Relaxed point defects in LaScO3 (Pnma)

Each is one defect in a periodic cell, named by the atoms that it adds and removes. Nearby atoms may have rearranged, and its site needn't be the most stable one. Unless it was free, the lattice is the bulk crystal's, which may come from another functional.

O in place of one Sc atom (La16O49Sc15, charge -5), loosely relaxed in r2SCAN:
80
Lattice="0 0 11.3574 -5.7957 -8.0965 5.6787 5.7957 -8.0965 5.6787" pbc="T T T"
La 0.01 -2.121 2.728
O 1.264 -3.709 4.032
O -1.692 -3.795 4.506
O -0.143 -6.099 5.142
La 3.212 -6.128 5.64
La -2.611 -6.149 5.721
Sc 0.01 -4.057 5.696
O 0.07 -2.033 6.174
O -3.985 -7.727 6.87
O 1.655 -7.693 6.861
O 1.718 -4.477 6.86
O 4.218 -7.545 6.977
O -1.127 -7.742 7.336
O -1.198 -4.542 7.339
O -2.763 -10.137 7.823
O 3.252 -10.109 8.167
La 0.348 -6.143 8.34
La -0.217 -10.089 8.478
Sc -2.836 -8.129 8.523
La -0.338 -1.882 8.586
Sc 3.108 -8.043 8.658
O -3.103 -6.105 9.033
O 5.159 -8.196 9.094
O 2.726 -6.017 9.124
O 1.209 -11.653 9.616
O 1.15 -8.518 9.581
O 1.162 -3.559 9.631
O -4.238 -8.755 9.871
O -1.66 -11.601 10.088
O -1.585 -8.626 10.123
O -1.789 -3.571 10.148
O -0.264 -6.08 10.632
O -0.23 -13.993 10.724
O 3.55 -8.243 10.795
Sc 5.707 -8.104 11.145
La 2.647 -10.233 11.198
Sc -0.051 -4.096 11.245
Sc 0.001 -12.105 11.295
La -3.117 -10.138 11.289
Sc 0.034 -8.072 11.291
La -2.72 -6.094 11.364
La 3.203 -5.995 11.459
O -0.037 -2.127 11.807
O 0.247 -10.078 11.946
O 1.752 -12.608 12.401
O -4.071 -7.691 12.44
O 1.556 -7.439 12.545
O 1.612 -4.403 12.53
O -1.219 -7.604 12.93
O -1.188 -12.523 12.989
O -1.231 -4.539 12.954
O 4.695 -7.692 13.072
O 2.987 -10.137 13.522
O -2.623 -10.111 13.617
La 0.19 -14.386 13.781
Sc -2.889 -8.088 14.111
Sc 2.844 -8.098 14.056
La 0.261 -6.069 14.12
Sc 2.849 -12.161 14.165
Sc -2.874 -12.121 14.213
Sc -2.875 -4.087 14.162
La -0.239 -10.142 14.266
O 2.77 -6.052 14.605
O -3.086 -6.083 14.746
O 1.1 -11.801 15.195
O -4.573 -8.544 15.152
O 1.098 -8.39 15.214
O 3.965 -8.523 15.649
O -1.745 -11.628 15.907
O -1.746 -8.471 15.865
O -0.151 -14.152 16.414
La -3.455 -9.887 16.871
Sc 0.063 -12.144 16.958
Sc 0.055 -8.143 16.994
La 3.059 -9.854 17.169
O 0.378 -10.13 17.511
O 1.731 -12.602 18.182
O -1.139 -12.568 18.677
Sc -2.844 -12.126 19.809
La 0.243 -14.281 19.885

O in place of one Sc atom (La16O49Sc15, charge +2, atomic moments summing to 2.6 μB), loosely relaxed in r2SCAN:
80
Lattice="0 0 11.3574 -5.7957 -8.0965 5.6787 5.7957 -8.0965 5.6787" pbc="T T T"
La -0.219 -2.05 2.895
O 1.213 -3.631 4.008
O -1.686 -3.595 4.493
O -0.121 -6.061 5.145
Sc 0.023 -8.094 5.689
La 3.026 -5.976 5.721
Sc -0.013 -4.037 5.668
O 5.103 -8.221 5.827
La -2.622 -6.108 5.76
O 0.176 -2.007 6.227
O 1.713 -4.383 6.844
O 1.69 -7.652 6.865
O -3.979 -7.624 6.874
O 4.594 -7.727 7.066
O -1.141 -7.69 7.386
O -1.18 -4.433 7.361
O 3.112 -10.117 7.922
O -2.694 -10.14 7.972
La 0.256 -6.05 8.432
Sc 2.893 -12.137 8.538
Sc 2.793 -8.154 8.528
Sc -2.857 -8.109 8.535
Sc -2.888 -4.047 8.521
La -0.243 -2.069 8.538
La -0.255 -10.142 8.55
O 2.771 -6.097 8.994
O -3.066 -6.067 9.084
O 1.229 -11.625 9.73
O 1.201 -8.556 9.692
O -4.597 -8.522 9.678
O 1.155 -3.655 9.653
O 4.105 -8.511 10.119
O -1.689 -11.788 10.209
O -1.699 -8.583 10.226
O -1.729 -3.637 10.209
O -0.403 -13.945 10.67
O -0.182 -6.108 10.759
La -3.192 -10.117 11.301
La 2.695 -10.111 11.295
La 3.139 -6.042 11.344
Sc -0.011 -4.104 11.338
Sc 0.034 -12.036 11.425
Sc -0.001 -8.108 11.356
La -2.638 -6.054 11.406
O 0.243 -10.084 12.007
O 0.245 -2.169 11.99
O 1.713 -12.612 12.529
O -4.07 -7.664 12.498
O 1.755 -7.669 12.489
O 1.688 -4.523 12.529
O -1.156 -7.636 13.026
O -1.214 -4.52 13.024
O -1.139 -12.518 13.096
O 4.629 -7.722 13.074
O -2.752 -10.08 13.662
O 3.147 -10.092 13.72
La 0.347 -14.175 14.078
Sc 2.843 -8.061 14.107
La 0.244 -6.032 14.148
Sc 2.898 -4.064 14.149
Sc -2.883 -12.126 14.223
Sc -2.816 -8.033 14.157
La -0.273 -10.128 14.33
O 2.686 -6.088 14.749
O -3.119 -6.059 14.774
O -4.6 -8.517 15.232
O 1.161 -11.762 15.343
O 1.26 -8.561 15.39
O -1.775 -11.685 15.928
O -1.699 -8.457 15.869
O 4.06 -8.39 16.256
O -0.211 -14.173 16.435
Sc -0.004 -16.177 17.006
Sc -0.06 -12.166 17.018
La 2.547 -10.259 17.005
La -3.273 -9.984 16.99
O 0.188 -10.136 17.575
O 1.702 -12.538 18.191
O -1.185 -12.61 18.714
La 0.269 -14.197 19.76

O in place of one Sc atom (La16O49Sc15, charge -2, atomic moments summing to 0.9 μB), loosely relaxed in r2SCAN:
80
Lattice="0 0 11.3574 -5.7957 -8.0965 5.6787 5.7957 -8.0965 5.6787" pbc="T T T"
La -0.227 -2.123 2.868
O 1.23 -3.691 4.009
O -1.701 -3.67 4.501
O -0.129 -6.067 5.141
La 3.138 -5.967 5.629
La -2.619 -6.107 5.704
Sc 0.006 -4.033 5.693
O 0.175 -2.012 6.209
O 4.157 -8.038 6.557
O -3.897 -7.63 6.84
O 1.717 -7.61 6.867
O 1.739 -4.424 6.851
O -1.176 -4.494 7.342
O -1.086 -7.725 7.404
O 4.878 -7.922 7.728
O -2.713 -10.126 7.899
O 3.094 -10.123 8.026
La 0.279 -6.045 8.418
La -0.272 -10.138 8.525
Sc -2.865 -8.105 8.51
Sc -2.861 -4.02 8.493
Sc 2.824 -8.122 8.592
La -0.277 -1.936 8.643
O -3.033 -6.06 9.073
O 2.725 -6.077 9.073
O -4.605 -8.555 9.632
O 1.18 -11.694 9.683
O 1.164 -8.565 9.658
O 1.176 -3.599 9.672
O -1.728 -11.657 10.179
O -1.696 -8.577 10.197
O -1.718 -3.629 10.184
O 4.017 -8.477 10.26
O -0.213 -6.098 10.721
O -0.328 -14.025 10.853
La -3.173 -10.101 11.3
La 2.638 -10.15 11.255
Sc -5.775 -8.076 11.311
Sc -0.003 -8.097 11.348
Sc 0.018 -4.088 11.348
Sc -0.012 -12.095 11.364
La -2.637 -6.051 11.412
La 3.226 -6.057 11.415
O 0.22 -10.089 11.971
O 0.151 -2.177 11.986
O -4.006 -7.721 12.396
O 1.73 -7.633 12.439
O 1.742 -12.587 12.487
O 1.696 -4.569 12.539
O 4.63 -7.655 12.99
O -1.145 -7.621 13.016
O -1.195 -4.528 13.034
O -1.143 -12.524 13.098
O 3.051 -10.138 13.543
O -2.635 -10.111 13.611
La 0.414 -14.097 14.038
Sc -2.879 -8.082 14.134
Sc 2.873 -8.118 14.123
La 0.293 -6.083 14.141
Sc -2.871 -12.113 14.249
La -0.269 -10.125 14.297
O -3.144 -6.072 14.728
O 2.774 -6.073 14.694
O -4.575 -8.51 15.165
O 1.171 -11.766 15.281
O 1.152 -8.453 15.292
O 4.033 -8.646 15.656
O -1.736 -11.645 15.933
O -1.721 -8.434 15.879
O -0.149 -14.152 16.381
La -3.444 -9.845 16.941
Sc 0.019 -12.14 17.029
La 2.777 -10.084 17.008
Sc 0.027 -8.104 17.03
O 0.304 -10.109 17.561
O 1.779 -12.512 18.127
O -1.118 -12.592 18.741
Sc -2.869 -12.126 19.805
Sc 2.864 -12.169 19.856
La 0.187 -14.329 20.046

O in place of one Sc atom (La16O49Sc15, charge -4, atomic moments summing to 0.9 μB), loosely relaxed in r2SCAN:
80
Lattice="0 0 11.3574 -5.7957 -8.0965 5.6787 5.7957 -8.0965 5.6787" pbc="T T T"
La -0.052 -2.143 2.68
O 1.23 -3.681 3.994
O -1.687 -3.697 4.479
O -0.181 -6.083 5.111
La 3.262 -6.208 5.635
La -2.653 -6.144 5.704
Sc 0.012 -4.045 5.684
O 0.128 -2.029 6.234
O 1.692 -7.704 6.825
O 1.732 -4.505 6.817
O -3.976 -7.695 6.873
O 4.356 -7.45 7.114
O -1.125 -7.721 7.334
O -1.216 -4.546 7.304
O -2.748 -10.134 7.839
O 3.191 -10.108 8.007
La 0.322 -6.107 8.347
La -0.242 -10.098 8.496
Sc -2.841 -8.117 8.512
Sc 3.002 -8.064 8.542
La -0.328 -1.859 8.671
O -3.094 -6.09 9.055
O 2.693 -6.03 9.106
O 4.923 -8.299 9.324
O 1.218 -11.666 9.631
O 1.142 -8.53 9.568
O 1.179 -3.584 9.611
O -4.333 -8.702 9.785
O -1.677 -11.605 10.109
O -1.617 -8.602 10.144
O -1.745 -3.62 10.138
O -0.216 -13.999 10.692
O -0.227 -6.085 10.654
O 3.586 -8.233 10.781
La 2.621 -10.268 11.24
Sc -0.012 -4.09 11.249
Sc -0.021 -12.121 11.308
La -3.153 -10.113 11.261
Sc 0.041 -8.08 11.285
Sc 5.762 -8.112 11.26
La -2.668 -6.076 11.362
La 3.185 -5.944 11.423
O 0.101 -2.136 11.787
O 0.252 -10.089 11.929
O 1.734 -12.592 12.433
O -4.037 -7.686 12.41
O 1.635 -7.505 12.494
O 1.642 -4.437 12.532
O -1.179 -7.61 12.938
O -1.141 -12.53 13.03
O -1.187 -4.5 12.969
O 4.722 -7.715 13.119
O 3.012 -10.143 13.535
O -2.62 -10.115 13.585
La 0.195 -14.383 13.882
Sc -2.871 -8.089 14.101
Sc 2.863 -8.096 14.083
La 0.275 -6.079 14.112
Sc -2.869 -4.053 14.148
Sc 2.873 -12.173 14.157
Sc -2.881 -12.131 14.17
La -0.249 -10.146 14.249
O 2.759 -6.061 14.62
O -3.064 -6.064 14.704
O -4.546 -8.51 15.153
O 1.095 -8.422 15.223
O 1.2 -11.684 15.307
O 3.892 -8.566 15.735
O -1.734 -8.466 15.843
O -1.734 -11.663 15.882
O -0.149 -14.155 16.419
La -3.405 -9.893 16.875
Sc 0.035 -12.146 16.968
La 2.773 -10.05 17.011
Sc 0.025 -8.109 16.984
O 0.287 -10.115 17.525
O 1.758 -12.544 18.145
O -1.141 -12.566 18.684
Sc -2.852 -12.13 19.827
La 0.273 -14.249 19.879

La in place of one O atom (La17O47Sc16, charge +1), loosely relaxed in r2SCAN:
80
Lattice="0 0 11.3574 -5.7957 -8.0965 5.6787 5.7957 -8.0965 5.6787" pbc="T T T"
La -0.273 -2.166 2.878
O 1.17 -3.679 4.022
O -1.726 -3.628 4.512
O -0.248 -6.072 5.064
Sc -0.047 -8.04 5.712
La -2.721 -6.072 5.689
La 3.205 -6.074 5.651
Sc -0.047 -4.104 5.713
Sc -0.026 -0.062 5.695
O 0.176 -2.085 6.306
O 1.79 -7.68 6.799
O 1.789 -4.466 6.801
O -4.167 -7.614 6.873
O 4.623 -7.716 7.315
O -1.365 -7.621 7.288
O -1.368 -4.521 7.287
O -2.697 -10.199 7.892
O 3.099 -10.137 7.952
Sc -3.144 -8.346 8.454
Sc 3.029 -8.181 8.51
La 1.008 -6.075 8.483
Sc 2.861 -12.116 8.558
La -0.264 -10.076 8.607
La -0.265 -2.071 8.606
La -1.601 -6.073 9.132
O 3.192 -6.072 9.127
O 1.191 -11.669 9.706
O -4.668 -8.698 9.716
O 1.268 -8.481 9.67
O 1.268 -3.665 9.671
O -1.744 -8.506 10.125
O -1.745 -3.64 10.124
O -1.718 -11.715 10.176
O 4.132 -8.587 10.187
O -0.196 -14.169 10.773
O -0.042 -6.072 10.948
La 2.628 -10.073 11.246
La -3.189 -10.171 11.31
Sc -0.028 -8.082 11.324
Sc -0.028 -4.064 11.323
Sc -0.008 -12.112 11.357
Sc -0.008 -0.032 11.356
La 3.188 -6.072 11.516
La -2.929 -6.071 11.73
O 0.195 -10.104 11.901
O 0.194 -2.042 11.901
O 1.7 -7.683 12.527
O 1.697 -4.461 12.529
O 1.626 -12.631 12.554
O -4.144 -7.786 12.567
O -1.174 -12.524 12.993
O -1.221 -7.69 13.037
O 4.576 -7.651 13.014
O -1.223 -4.454 13.035
O -2.698 -10.105 13.631
O 3.1 -10.041 13.57
Sc 2.652 -11.895 14.131
La 0.242 -6.072 14.08
La 0.092 -14.168 14.164
Sc -2.768 -12.061 14.188
La -0.275 -9.98 14.235
Sc -2.935 -8.125 14.235
Sc 2.875 -8.086 14.194
Sc 2.874 -4.058 14.194
O -3.164 -6.072 14.639
O 2.76 -6.073 14.71
O 1.128 -11.542 15.395
O -4.606 -8.572 15.382
O 1.168 -8.465 15.377
O -1.663 -11.652 15.865
O -1.728 -8.516 15.871
O 4.076 -8.526 15.856
O -0.065 -14.168 16.575
La -3.169 -10.166 16.925
La 2.606 -10.069 16.989
Sc -0.027 -12.082 17.053
O 0.174 -10.059 17.663
O 1.649 -12.454 18.249
O -1.221 -12.59 18.692
La 0.15 -14.169 19.836

La in place of one O atom (La17O47Sc16, charge +3), loosely relaxed in r2SCAN:
80
Lattice="0 0 11.3574 -5.7957 -8.0965 5.6787 5.7957 -8.0965 5.6787" pbc="T T T"
La -0.279 -2.185 2.87
O 1.159 -3.713 4.008
O -1.75 -3.663 4.564
O -0.235 -6.072 5.167
La -2.694 -6.072 5.631
Sc -0.034 -8.081 5.702
La 3.269 -6.072 5.661
Sc -0.034 -4.064 5.703
Sc -0.014 -0.043 5.688
O 0.182 -2.075 6.305
O 1.815 -7.704 6.785
O 1.814 -4.442 6.786
O -4.093 -7.595 6.906
O 4.646 -7.724 7.324
O -1.203 -7.602 7.44
O -1.205 -4.544 7.439
O -2.736 -10.211 7.875
O 3.102 -10.139 7.975
La 0.853 -6.074 8.239
Sc -3.146 -8.422 8.462
Sc 3.029 -8.167 8.501
Sc 2.845 -12.103 8.578
La -0.245 -10.081 8.601
La -0.244 -2.062 8.6
O 3.04 -6.072 9.047
La -1.815 -6.072 9.107
O 1.236 -8.454 9.645
O 1.238 -3.691 9.647
O 1.207 -11.647 9.729
O -4.666 -8.743 9.704
O -1.802 -8.39 10.131
O -1.801 -3.754 10.13
O -1.699 -11.712 10.172
O 4.122 -8.555 10.177
O -0.152 -6.072 10.699
O -0.144 -14.169 10.786
La 2.618 -10.036 11.214
La -3.175 -10.172 11.33
Sc -0.013 -8.051 11.346
Sc -0.013 -4.093 11.346
Sc 0.014 -12.112 11.364
La 3.174 -6.073 11.441
Sc 0.015 -0.032 11.364
O 0.17 -10.073 11.875
La -2.811 -6.071 11.869
O 0.17 -2.071 11.875
O 1.67 -7.639 12.521
O 1.668 -4.506 12.523
O 1.702 -12.645 12.584
O -4.149 -7.782 12.587
O -1.151 -12.517 13.001
O 4.57 -7.665 13.002
O -1.205 -7.659 13.053
O -1.205 -4.485 13.053
O 3.062 -10.03 13.552
O -2.694 -10.102 13.654
Sc 2.65 -11.818 14.141
La 0.083 -14.169 14.181
Sc -2.768 -12.074 14.18
La -0.279 -9.96 14.228
Sc 2.892 -8.064 14.188
La 0.278 -6.073 14.184
Sc 2.892 -4.08 14.188
Sc -2.95 -8.139 14.257
O -3.151 -6.073 14.624
O 2.79 -6.072 14.73
O 1.131 -11.497 15.383
O -4.589 -8.594 15.407
O 1.158 -8.432 15.364
O -1.671 -11.686 15.853
O -1.75 -8.483 15.922
O 4.095 -8.529 15.853
O -0.145 -14.169 16.553
La -3.177 -10.207 16.893
Sc -0.014 -12.102 17.045
La 2.618 -10.071 17.009
O 0.181 -10.069 17.662
O 1.645 -12.46 18.269
O -1.227 -12.575 18.679
La 0.131 -14.169 19.811

La in place of one O atom (La17O47Sc16, charge +5), loosely relaxed in r2SCAN:
80
Lattice="0 0 11.3574 -5.7957 -8.0965 5.6787 5.7957 -8.0965 5.6787" pbc="T T T"
La -0.273 -2.132 2.901
O 1.169 -3.699 4.006
O -1.744 -3.626 4.607
O -0.229 -6.072 5.21
Sc -0.027 -8.095 5.686
La -2.704 -6.072 5.669
La 3.236 -6.071 5.661
Sc -0.027 -4.049 5.686
O 0.224 -2.058 6.26
O 1.753 -7.671 6.819
O 1.753 -4.474 6.82
O -4.128 -7.547 6.98
O 4.586 -7.708 7.279
O -1.291 -7.526 7.512
O -1.291 -4.619 7.511
O -2.655 -10.283 7.781
O 3.086 -10.126 8.006
La 0.747 -6.072 8.237
Sc -3.061 -8.537 8.355
Sc 2.993 -8.136 8.486
Sc 2.861 -12.071 8.64
La -0.174 -10.131 8.565
La -0.174 -2.014 8.566
O 2.975 -6.073 8.998
La -2.056 -6.072 9.205
O 1.202 -8.422 9.65
O -4.574 -8.61 9.667
O 1.203 -3.724 9.651
O 1.229 -11.632 9.773
O -1.671 -11.695 10.132
O 4.162 -8.495 10.138
O -1.843 -8.36 10.125
O -1.842 -3.783 10.124
O -0.393 -6.072 10.636
O -0.142 -14.169 10.816
La 2.619 -9.948 11.163
La -3.134 -10.147 11.339
Sc -5.759 -8.107 11.346
Sc 0.007 -12.102 11.364
Sc -0.036 -8.059 11.352
La 3.213 -6.072 11.435
Sc -0.036 -4.085 11.352
Sc 0.008 -0.042 11.364
O 0.15 -10.062 11.903
O 0.151 -2.082 11.903
La -2.746 -6.073 12.128
O 1.663 -7.607 12.486
O 1.662 -4.539 12.488
O 1.667 -12.693 12.658
O -4.151 -7.79 12.652
O -1.21 -12.532 12.957
O 4.578 -7.61 12.952
O -1.192 -7.664 13.093
O -1.193 -4.48 13.092
O 3.141 -9.957 13.459
O -2.709 -10.115 13.687
Sc 2.735 -11.704 14.032
La 0.008 -14.168 14.089
Sc -2.803 -12.105 14.166
Sc 2.906 -8.042 14.17
La 0.314 -6.072 14.212
Sc 2.906 -4.102 14.17
La -0.273 -10.013 14.259
Sc -2.935 -8.17 14.319
O -3.11 -6.072 14.634
O 2.795 -6.072 14.73
O 1.222 -11.634 15.345
O 1.168 -8.445 15.362
O -4.567 -8.609 15.451
O -1.632 -11.746 15.815
O 4.123 -8.546 15.811
O -1.744 -8.518 15.965
O 0.038 -14.169 16.451
La -3.176 -10.293 16.842
Sc 0.037 -12.136 17.025
La 2.66 -10.094 17.014
O 0.223 -10.087 17.616
O 1.643 -12.454 18.333
O -1.219 -12.632 18.63
La 0.118 -14.169 19.845

La in place of one O atom (La17O47Sc16, charge -1), loosely relaxed in r2SCAN:
80
Lattice="0 0 11.3574 -5.7957 -8.0965 5.6787 5.7957 -8.0965 5.6787" pbc="T T T"
Sc 2.875 -4.042 2.844
La -0.24 -2.161 2.808
O 1.148 -3.671 4.017
O -1.737 -3.64 4.543
O -0.196 -6.072 5.144
Sc -0.043 -8.085 5.711
La 3.235 -6.072 5.675
Sc -0.043 -4.06 5.713
La -2.662 -6.072 5.857
O 0.154 -2.072 6.286
O -4.028 -7.881 6.644
O 1.844 -7.721 6.761
O 1.842 -4.424 6.764
O 4.7 -7.753 7.359
O -1.163 -7.621 7.428
O -1.164 -4.525 7.428
O -2.735 -10.163 7.937
O 3.169 -10.149 7.943
La 0.834 -6.075 8.326
Sc -3.137 -8.217 8.454
Sc 3.014 -8.186 8.505
Sc 2.851 -12.114 8.592
La -0.323 -10.041 8.61
La -0.323 -2.105 8.61
O 3.103 -6.072 9
La -1.7 -6.074 9.377
O 1.134 -11.656 9.631
O 1.251 -8.535 9.607
O 1.253 -3.61 9.61
O -4.729 -8.613 9.659
O -1.745 -11.728 10.2
O -1.804 -8.508 10.171
O 4.075 -8.546 10.213
O -1.803 -3.637 10.171
O -0.187 -14.169 10.814
O 0.652 -6.072 10.753
Sc -0.007 -12.084 11.334
La -3.188 -10.118 11.306
La 2.56 -10.084 11.292
Sc -0.027 -7.961 11.277
Sc -0.028 -4.184 11.277
Sc -0.007 -0.061 11.333
Sc 5.725 -8.157 11.383
La 3.02 -6.072 11.436
O 0.125 -10.054 11.822
La -2.955 -6.072 11.84
O 0.128 -2.091 11.822
O 1.765 -12.363 12.326
O -4.15 -7.872 12.564
O 1.687 -7.752 12.571
O 1.684 -4.393 12.574
O -1.098 -12.488 13.036
O 4.566 -7.67 13.041
O -1.198 -7.624 13.057
O -1.199 -4.52 13.057
O -2.629 -10.091 13.621
O 3.063 -10.078 13.614
Sc 2.659 -12.023 14.133
La 0.064 -14.167 14.248
Sc -2.782 -12.055 14.184
La -0.242 -9.984 14.166
Sc 2.875 -8.103 14.201
La 0.251 -6.071 14.173
Sc -2.945 -8.127 14.27
O -3.248 -6.072 14.623
O 2.747 -6.073 14.742
O 1.069 -11.627 15.339
O -4.663 -8.584 15.309
O 1.148 -8.475 15.373
O -1.719 -11.692 15.889
O -1.737 -8.504 15.901
O 4.05 -8.513 15.88
O -0.113 -14.168 16.601
La -3.234 -10.158 16.971
La 2.608 -10.123 16.986
Sc -0.07 -12.083 17.062
O 0.154 -10.072 17.643
O 1.645 -12.369 18.245
O -1.231 -12.57 18.717
La 0.108 -14.168 19.853

La in place of one O atom (La17O47Sc16, charge -3), loosely relaxed in r2SCAN:
80
Lattice="0 0 11.3574 -5.7957 -8.0965 5.6787 5.7957 -8.0965 5.6787" pbc="T T T"
La -0.256 -2.15 2.836
O 1.158 -3.689 3.996
O -1.772 -3.643 4.574
O -0.205 -6.073 5.095
Sc -0.053 -8.081 5.698
La 3.216 -6.072 5.7
Sc -0.054 -4.065 5.699
La -2.66 -6.072 5.873
O 0.108 -2.087 6.21
O -4.058 -7.829 6.678
O 1.8 -7.705 6.766
O 1.798 -4.44 6.769
O 4.666 -7.699 7.343
O -1.174 -7.596 7.4
O -1.175 -4.552 7.4
O -2.735 -10.175 7.88
O 3.156 -10.121 7.942
Sc -3.063 -8.208 8.442
La 0.681 -6.074 8.382
Sc 2.986 -8.152 8.496
Sc 2.842 -12.091 8.591
La -0.3 -10.069 8.568
La -0.298 -2.074 8.567
O 3.02 -6.072 8.989
O -4.698 -8.629 9.639
O 1.247 -8.539 9.607
O 1.249 -3.604 9.609
O 1.127 -11.654 9.657
La -1.775 -6.072 9.683
O -1.721 -8.698 10.041
O -1.717 -3.444 10.037
O -1.75 -11.745 10.202
O 4.073 -8.535 10.191
O -0.205 -14.169 10.798
O 0.637 -6.072 10.802
Sc -0.015 -12.088 11.344
La -3.198 -10.096 11.298
La 2.554 -10.065 11.266
Sc -0.063 -7.972 11.275
Sc -0.063 -4.171 11.274
Sc -0.015 -0.057 11.345
Sc 5.758 -8.129 11.352
La 3.022 -6.073 11.4
O 0.13 -10.079 11.868
O 0.132 -2.065 11.87
La -2.805 -6.073 12.156
O 1.735 -12.413 12.359
O 1.726 -7.746 12.548
O 1.724 -4.398 12.549
O -4.175 -8 12.562
O -1.131 -12.54 13.021
O 4.593 -7.678 13.04
O -1.112 -7.711 13.146
O -1.113 -4.434 13.146
O -2.644 -10.12 13.62
O 3.062 -10.067 13.555
Sc 2.734 -12.032 14.12
La 0.144 -14.167 14.222
Sc -2.811 -12.089 14.175
La -0.259 -9.995 14.193
Sc 2.894 -8.114 14.183
La 0.327 -6.073 14.161
Sc -2.954 -8.15 14.27
O -3.259 -6.072 14.65
O 2.778 -6.073 14.731
O 1.099 -11.611 15.317
O -4.67 -8.585 15.335
O 1.157 -8.458 15.351
O -1.72 -11.704 15.868
O -1.773 -8.504 15.931
O 4.045 -8.496 15.882
O -0.175 -14.168 16.56
La -3.243 -10.176 16.945
Sc -0.037 -12.112 17.032
La 2.598 -10.148 16.978
O 0.109 -10.058 17.571
O 1.624 -12.24 18.237
O -1.202 -12.563 18.717
La 0.102 -14.17 19.853
Sc -2.901 -12.129 19.862

La in place of one O atom (La17O47Sc16, charge +2, atomic moments summing to 0.7 μB), loosely relaxed in r2SCAN:
80
Lattice="0 0 11.3574 -5.7957 -8.0965 5.6787 5.7957 -8.0965 5.6787" pbc="T T T"
La -0.283 -2.182 2.872
O 1.164 -3.7 4.003
O -1.747 -3.649 4.551
O -0.226 -6.073 5.128
Sc -0.038 -8.075 5.698
La -2.681 -6.072 5.664
La 3.26 -6.072 5.652
Sc -0.038 -4.07 5.699
Sc -0.022 -0.044 5.687
O 0.18 -2.075 6.298
O 1.816 -7.697 6.782
O 1.814 -4.449 6.785
O -4.111 -7.605 6.881
O 4.646 -7.722 7.33
O -1.221 -7.612 7.387
O -1.223 -4.534 7.386
O -2.695 -10.212 7.876
O 3.101 -10.138 7.967
La 0.855 -6.075 8.273
Sc -3.156 -8.39 8.47
Sc 3.026 -8.17 8.502
Sc 2.842 -12.106 8.581
La -0.264 -10.071 8.597
La -0.262 -2.074 8.597
La -1.744 -6.073 9.144
O 3.049 -6.072 9.054
O 1.237 -8.454 9.642
O 1.238 -3.69 9.645
O 1.197 -11.645 9.722
O -4.68 -8.737 9.705
O -1.779 -8.46 10.144
O -1.778 -3.685 10.143
O -1.707 -11.718 10.179
O 4.112 -8.558 10.183
O -0.16 -14.169 10.785
O -0.065 -6.072 10.805
La 2.617 -10.044 11.233
La -3.181 -10.172 11.321
Sc -0.025 -8.059 11.336
Sc -0.024 -4.085 11.336
Sc 0.009 -12.111 11.362
Sc 0.01 -0.033 11.362
La 3.163 -6.074 11.451
O 0.184 -10.085 11.891
La -2.842 -6.071 11.851
O 0.185 -2.059 11.892
O 1.684 -7.666 12.523
O 1.682 -4.481 12.524
O 1.684 -12.633 12.559
O -4.158 -7.78 12.591
O -1.151 -12.518 13.007
O 4.571 -7.653 13
O -1.211 -7.668 13.055
O -1.212 -4.476 13.055
O -2.696 -10.102 13.646
O 3.104 -10.029 13.555
Sc 2.641 -11.851 14.148
La 0.274 -6.072 14.149
La 0.111 -14.168 14.175
Sc -2.771 -12.071 14.181
La -0.284 -9.965 14.23
Sc 2.893 -8.073 14.186
Sc 2.892 -4.072 14.186
Sc -2.953 -8.135 14.259
O -3.16 -6.072 14.641
O 2.782 -6.073 14.724
O 1.117 -11.504 15.384
O -4.599 -8.596 15.4
O 1.162 -8.444 15.358
O -1.682 -11.682 15.86
O -1.747 -8.496 15.909
O 4.088 -8.523 15.859
O -0.136 -14.169 16.546
La -3.179 -10.197 16.912
Sc -0.023 -12.101 17.044
La 2.613 -10.07 17
O 0.179 -10.069 17.655
O 1.635 -12.462 18.272
O -1.226 -12.588 18.677
La 0.126 -14.169 19.819

La in place of one O atom (La17O47Sc16, charge +4, atomic moments summing to 0.6 μB), loosely relaxed in r2SCAN:
80
Lattice="0 0 11.3574 -5.7957 -8.0965 5.6787 5.7957 -8.0965 5.6787" pbc="T T T"
La -0.277 -2.163 2.888
O 1.161 -3.71 4.009
O -1.746 -3.644 4.578
O -0.233 -6.072 5.19
La -2.7 -6.071 5.64
Sc -0.037 -8.089 5.696
La 3.264 -6.072 5.661
Sc -0.037 -4.056 5.697
Sc 0.006 -0.027 5.678
O 0.199 -2.068 6.289
O 1.787 -7.683 6.803
O 1.786 -4.462 6.804
O -4.108 -7.57 6.943
O 4.62 -7.706 7.305
O -1.244 -7.575 7.46
O -1.245 -4.57 7.46
O -2.704 -10.245 7.83
O 3.091 -10.132 7.986
La 0.811 -6.073 8.233
Sc -3.103 -8.485 8.41
Sc 3.016 -8.153 8.495
Sc 2.849 -12.086 8.605
La -0.212 -10.106 8.587
La -0.212 -2.039 8.587
O 2.999 -6.072 9.021
La -1.896 -6.073 9.139
O 1.22 -8.438 9.649
O -4.622 -8.693 9.691
O 1.222 -3.707 9.651
O 1.217 -11.642 9.75
O -1.819 -8.379 10.124
O -1.818 -3.765 10.124
O -1.688 -11.705 10.157
O 4.142 -8.535 10.157
O -0.268 -6.072 10.687
O -0.135 -14.169 10.797
La 2.618 -9.994 11.186
La -3.161 -10.16 11.331
Sc 0.011 -12.108 11.367
Sc -0.021 -8.058 11.351
La 3.193 -6.072 11.44
Sc -0.02 -4.086 11.351
Sc 0.011 -0.037 11.367
O 0.161 -10.07 11.889
O 0.162 -2.074 11.891
La -2.762 -6.071 11.994
O 1.667 -7.625 12.507
O 1.665 -4.521 12.509
O 1.687 -12.67 12.622
O -4.149 -7.776 12.613
O -1.177 -12.535 12.983
O 4.573 -7.645 12.983
O -1.202 -7.662 13.07
O -1.203 -4.482 13.07
O 3.092 -9.996 13.509
O -2.704 -10.108 13.664
La 0.07 -14.169 14.144
Sc 2.693 -11.756 14.089
Sc -2.781 -12.088 14.173
La -0.277 -9.984 14.245
Sc 2.898 -8.053 14.182
La 0.29 -6.073 14.2
Sc 2.898 -4.092 14.182
Sc -2.946 -8.155 14.283
O -3.127 -6.072 14.617
O 2.791 -6.073 14.731
O 1.175 -11.549 15.37
O -4.579 -8.599 15.428
O 1.161 -8.435 15.365
O -1.652 -11.706 15.834
O 4.107 -8.536 15.837
O -1.746 -8.501 15.935
O -0.106 -14.169 16.507
La -3.177 -10.247 16.865
Sc 0.006 -12.118 17.036
La 2.634 -10.081 17.009
O 0.199 -10.077 17.646
O 1.644 -12.466 18.295
O -1.224 -12.597 18.66
La 0.126 -14.169 19.824
